Relaxed structures from a DFT study of B substituting for Si at the (101) twin boundary in C54 TiSi2

They can include metastable forms and reference structures, such as a clean host or a free molecule. Learned potentials proposed many of the starting structures, and made any amorphous part.

A bicrystal and its third vector (BSi111Ti56), relaxed in r2SCAN:
168
Lattice="8.228 4.885 0 -8.228 4.885 0 0 0 28.8884" pbc="T T T"
Si 2.459 2.664 0
Ti -3.068 2.871 0
Si -0.41 2.873 0
Si -6.572 5.107 0
Si 1.655 5.106 0
Si -3.704 5.316 0
Ti -1.045 5.313 0
Si 4.525 5.316 0
Ti 7.183 5.313 0
Si 2.459 7.549 0
Ti -3.069 7.756 0
Si -0.411 7.758 0
Ti 1.038 1.698 1.982
Ti -5.152 4.141 1.982
Si 0.288 4.138 2.042
Ti 3.076 4.141 1.981
Si -4.402 6.581 2.042
Ti 1.038 6.583 1.982
Si 3.826 6.581 2.042
Si 0.288 9.023 2.041
Si -1.757 1.707 2.07
Si -2.356 4.15 2.07
Si 5.872 4.15 2.07
Si -1.758 6.592 2.07
Si -0.307 0.541 4.136
Si -3.807 2.984 4.137
Ti -1.03 2.981 4.136
Si 1.759 2.952 4.1
Si 4.421 2.984 4.136
Si -5.872 5.395 4.101
Ti -3.083 5.424 4.136
Si -0.307 5.426 4.136
Si 2.356 5.395 4.1
Ti 5.145 5.424 4.136
Si 1.759 7.837 4.1
Ti -1.031 7.866 4.136
Si -2.362 1.821 6.214
Si 0.311 1.8 6.204
Si -4.423 4.245 6.206
Ti 1.029 4.241 6.179
Si 3.804 4.244 6.206
Si -1.752 4.264 6.214
Si 6.477 4.263 6.213
Ti -5.143 6.685 6.181
Si -2.363 6.706 6.215
Si 0.311 6.686 6.204
Ti 3.087 6.685 6.178
Ti 1.028 9.127 6.179
Ti -1.029 0.645 8.304
Ti -3.084 3.092 8.305
Si -0.312 3.084 8.272
Si 2.365 3.065 8.27
Ti 5.144 3.089 8.305
Si -6.477 5.509 8.266
Si -3.806 5.532 8.283
Ti -1.031 5.53 8.305
Si 1.755 5.508 8.263
Si 4.427 5.53 8.275
Si -0.312 7.97 8.275
Si 2.362 7.952 8.263
Ti 1.026 1.898 10.343
Ti -5.146 4.35 10.335
Si 0.311 4.338 10.333
Ti 3.094 4.347 10.341
Ti 1.031 6.788 10.331
Si 3.808 6.793 10.339
Si 0.303 9.227 10.346
Si -1.759 1.94 10.387
Si -2.36 4.387 10.399
Si 5.876 4.376 10.388
Si -4.414 6.792 10.361
Si -1.76 6.823 10.391
Si -0.319 0.735 12.444
Si -3.815 3.216 12.428
Si 1.771 3.172 12.392
Si -5.877 5.619 12.398
Si -0.269 5.631 12.402
Si 2.355 5.623 12.388
Si 1.76 8.064 12.386
Ti -1.031 3.201 12.514
Si 4.449 3.197 12.492
Ti 5.135 5.641 12.49
Ti -1.06 8.041 12.543
Ti -3.064 5.677 12.561
Si 0.43 2.009 14.444
Ti 3.1 2.018 14.444
Si -2.444 2.236 14.444
Ti -7.197 4.446 14.444
Si -4.54 4.455 14.444
Ti 1.048 4.459 14.444
Si 3.671 4.473 14.444
Si 6.424 4.554 14.444
Si -1.599 4.815 14.444
Si 0.414 6.888 14.444
Ti 3.063 6.911 14.444
B -2.381 7.003 14.444
Ti -3.064 5.677 16.327
Ti -1.059 8.041 16.345
Si -0.319 0.735 16.444
Ti -1.031 3.201 16.374
Si 4.449 3.197 16.395
Ti 5.135 5.641 16.398
Si -3.815 3.215 16.459
Si 1.77 3.172 16.496
Si -5.876 5.619 16.49
Si -0.269 5.63 16.486
Si 2.355 5.623 16.5
Si 1.759 8.064 16.502
Si -1.759 1.94 18.501
Ti 1.026 1.899 18.546
Ti 3.094 4.347 18.547
Si -2.36 4.387 18.488
Si 5.876 4.376 18.499
Si -4.415 6.792 18.526
Si -1.76 6.822 18.496
Si 3.808 6.793 18.549
Si 0.304 9.227 18.542
Si 0.311 4.339 18.555
Ti -5.146 4.351 18.553
Ti 1.031 6.789 18.557
Ti -1.029 0.644 20.584
Ti -3.084 3.092 20.583
Si -0.312 3.084 20.617
Si 2.365 3.065 20.618
Ti 5.144 3.088 20.583
Si -6.478 5.509 20.622
Si -3.806 5.532 20.605
Ti -1.031 5.53 20.583
Si 1.755 5.508 20.626
Si 4.427 5.53 20.614
Si -0.312 7.969 20.613
Si 2.363 7.953 20.626
Si -2.362 1.821 22.674
Si 0.311 1.801 22.684
Si -4.423 4.246 22.682
Ti 1.029 4.241 22.709
Si 3.804 4.245 22.683
Si -1.751 4.263 22.675
Si 6.477 4.263 22.675
Ti -5.143 6.686 22.707
Si -2.363 6.706 22.673
Si 0.311 6.686 22.684
Ti 3.087 6.685 22.71
Ti 1.029 9.127 22.709
Si -0.307 0.54 24.753
Si -3.806 2.984 24.752
Ti -1.03 2.981 24.752
Si 1.758 2.953 24.789
Si 4.422 2.983 24.753
Si -5.872 5.395 24.788
Ti -3.083 5.424 24.752
Si -0.307 5.426 24.753
Si 2.356 5.396 24.789
Ti 5.145 5.424 24.752
Si 1.759 7.838 24.789
Ti -1.031 7.866 24.752
Si -1.757 1.707 26.818
Si -2.357 4.15 26.818
Si 0.289 4.139 26.847
Si 5.871 4.149 26.818
Si -4.402 6.581 26.847
Si -1.757 6.592 26.818
Si 3.826 6.581 26.847
Si 0.289 9.024 26.847
Ti 1.038 1.698 26.907
Ti -5.152 4.141 26.907
Ti 3.076 4.141 26.907
Ti 1.038 6.583 26.907

A bicrystal and its third vector (BSi55Ti28), relaxed in r2SCAN:
84
Lattice="8.228 0 0.0001 0 4.885 0 0.0002 -0.0001 28.8007" pbc="T T T"
Si 1.655 0.215 0.001
Si 4.524 0.429 0.002
Ti 7.181 0.426 0.001
Si 2.459 2.656 0.001
Ti 5.159 2.869 0.001
Si 7.816 2.871 0.001
Ti 1.036 1.695 1.977
Si 3.826 1.693 2.041
Si 0.287 4.135 2.039
Ti 3.077 4.138 1.977
Si 6.468 1.706 2.069
Si 5.873 4.148 2.069
Si 2.354 0.508 4.094
Ti 5.144 0.539 4.133
Si 7.922 0.539 4.132
Si 1.76 2.951 4.094
Si 4.419 2.983 4.133
Ti 7.197 2.98 4.132
Si 0.311 1.798 6.198
Ti 3.087 1.799 6.172
Si 5.865 1.82 6.21
Ti 1.028 4.239 6.172
Si 3.805 4.244 6.202
Si 6.476 4.264 6.208
Si 1.754 0.62 8.253
Si 4.424 0.648 8.275
Ti 7.197 0.644 8.3
Si 2.365 3.063 8.256
Ti 5.145 3.092 8.301
Si 7.913 3.082 8.263
Ti 1.028 1.893 10.32
Si 3.817 1.911 10.348
Si 0.307 4.331 10.325
Ti 3.091 4.347 10.324
Si 6.467 1.942 10.388
Si 5.867 4.383 10.398
Si 2.351 0.732 12.368
Si 7.935 0.732 12.39
Si 1.772 3.171 12.361
Ti 5.153 0.802 12.533
Si 4.454 3.22 12.466
Ti 7.16 3.167 12.558
Si 0.411 2.002 14.402
Ti 3.09 2.026 14.402
B 5.909 2.07 14.402
Ti 1.039 4.449 14.402
Si 3.672 4.469 14.402
Si 6.554 4.754 14.402
Ti 7.16 3.167 16.246
Ti 5.153 0.802 16.27
Si 4.454 3.22 16.337
Si 2.351 0.732 16.435
Si 7.935 0.732 16.414
Si 1.772 3.171 16.442
Si 6.467 1.942 18.415
Si 5.867 4.383 18.406
Ti 1.028 1.893 18.483
Si 3.816 1.911 18.455
Si 0.307 4.331 18.479
Ti 3.091 4.347 18.48
Si 4.424 0.649 20.529
Ti 7.197 0.644 20.503
Si 2.365 3.063 20.547
Ti 5.145 3.092 20.502
Si 7.913 3.082 20.541
Si 1.754 0.62 20.551
Si 0.311 1.798 22.606
Ti 3.087 1.799 22.631
Si 5.865 1.821 22.593
Ti 1.028 4.239 22.632
Si 3.805 4.244 22.602
Si 6.476 4.264 22.596
Si 2.354 0.508 24.71
Ti 5.145 0.539 24.671
Si 7.922 0.539 24.672
Si 1.76 2.951 24.71
Si 4.419 2.983 24.671
Ti 7.197 2.98 24.671
Si 6.468 1.706 26.735
Si 5.873 4.148 26.734
Ti 1.036 1.695 26.826
Si 3.826 1.693 26.763
Si 0.287 4.135 26.764
Ti 3.077 4.138 26.827
